Relaxed structures: MnTiF6

In MnTiF6, every Ti atom was replaced by V, Mo or Hf. Each began in the structure of MnTiF6, and the atoms and the lattice relaxed within its symmetry.

MnTiF6 (R-3), spin-polarized, relaxed in r2SCAN+rVV10 (our DFT code):
{"group": "R-3", "cell": {"a": 5.049, "c": 13.91}, "sites": [["F", "18f", 0.0199, 0.3775, 0.2451], ["Mn", "3a", 0, 0, 0], ["Ti", "3b", 0, 0, 0.5]]}

MnTiF6 (R-3), spin-polarized, relaxed in HSE06 (our DFT code):
{"group": "R-3", "cell": {"a": 5.589, "c": 13.778}, "sites": [["F", "18f", 0.021, 0.4775, 0.2448], ["Mn", "3a", 0, 0, 0], ["Ti", "3b", 0, 0, 0.5]]}

MnTiF6 (R-3), spin-polarized, relaxed in AM05 (SIESTA):
{"group": "R-3", "cell": {"a": 5.41, "c": 13.783}, "sites": [["F", "18f", 0.0196, 0.4278, 0.2455], ["Mn", "3a", 0, 0, 0], ["Ti", "3b", 0, 0, 0.5]]}

MnVF6 (R-3), spin-polarized, relaxed in PBEsol (our DFT code):
{"group": "R-3", "cell": {"a": 5.126, "c": 13.529}, "sites": [["F", "18f", 0.0155, 0.3952, 0.2463], ["Mn", "3a", 0, 0, 0], ["V", "3b", 0, 0, 0.5]]}

MnVF6 (R-3), spin-polarized, relaxed in r2SCAN+rVV10 (our DFT code):
{"group": "R-3", "cell": {"a": 4.927, "c": 13.657}, "sites": [["F", "18f", 0.0172, 0.649, 0.2467], ["Mn", "3a", 0, 0, 0], ["V", "3b", 0, 0, 0.5]]}

MnVF6 (R-3), spin-polarized, relaxed in HSE06 (our DFT code) (doubtful: it relaxed to a cell whose proportions differ from the given one's by over 8%):
{"group": "R-3", "cell": {"a": 5.558, "c": 13.513}, "sites": [["F", "18f", 0.0213, 0.5499, 0.2435], ["Mn", "3a", 0, 0, 0], ["V", "3b", 0, 0, 0.5]]}

MnMoF6 (R-3), spin-polarized, relaxed in PBEsol (our DFT code):
{"group": "R-3", "cell": {"a": 5.318, "c": 13.986}, "sites": [["F", "18f", 0.0083, 0.6148, 0.2477], ["Mn", "3a", 0, 0, 0], ["Mo", "3b", 0, 0, 0.5]]}

MnMoF6 (R-3), spin-polarized, relaxed in r2SCAN+rVV10 (our DFT code):
{"group": "R-3", "cell": {"a": 5.049, "c": 14.128}, "sites": [["F", "18f", 0.0063, 0.6499, 0.2476], ["Mn", "3a", 0, 0, 0], ["Mo", "3b", 0, 0, 0.5]]}

MnHfF6 (R-3), spin-polarized, relaxed in AM05 (SIESTA):
{"group": "R-3", "cell": {"a": 5.782, "c": 14.237}, "sites": [["F", "18f", 0.0094, 0.4758, 0.2477], ["Hf", "3b", 0, 0, 0.5], ["Mn", "3a", 0, 0, 0]]}

MnHfF6 (R-3), held on the lattice of MnTiF6, spin-polarized, relaxed in r2SCAN (our DFT code):
{"group": "R-3", "cell": {"a": 5.261, "c": 13.817}, "sites": [["F", "18f", 0.0102, 0.3659, 0.2488], ["Hf", "3b", 0, 0, 0.5], ["Mn", "3a", 0, 0, 0]]}

MnHfF6 (R-3), held on the lattice of MnTiF6, spin-polarized, relaxed in PBEsol (our DFT code):
{"group": "R-3", "cell": {"a": 5.425, "c": 13.689}, "sites": [["F", "18f", 0.0099, 0.6217, 0.2493], ["Hf", "3b", 0, 0, 0.5], ["Mn", "3a", 0, 0, 0]]}

MnHfF6 (R-3), held on the lattice of MnTiF6, spin-polarized, relaxed in r2SCAN+rVV10 (our DFT code):
{"group": "R-3", "cell": {"a": 5.049, "c": 13.911}, "sites": [["F", "18f", 0.0001, 0.6759, 0.4181], ["Hf", "3b", 0, 0, 0.5], ["Mn", "3a", 0, 0, 0]]}

MnHfF6 (R-3), held on the lattice of MnTiF6, spin-polarized, relaxed in HSE06 (our DFT code):
{"group": "R-3", "cell": {"a": 5.624, "c": 13.776}, "sites": [["F", "18f", 0.0111, 0.4174, 0.2489], ["Hf", "3b", 0, 0, 0.5], ["Mn", "3a", 0, 0, 0]]}
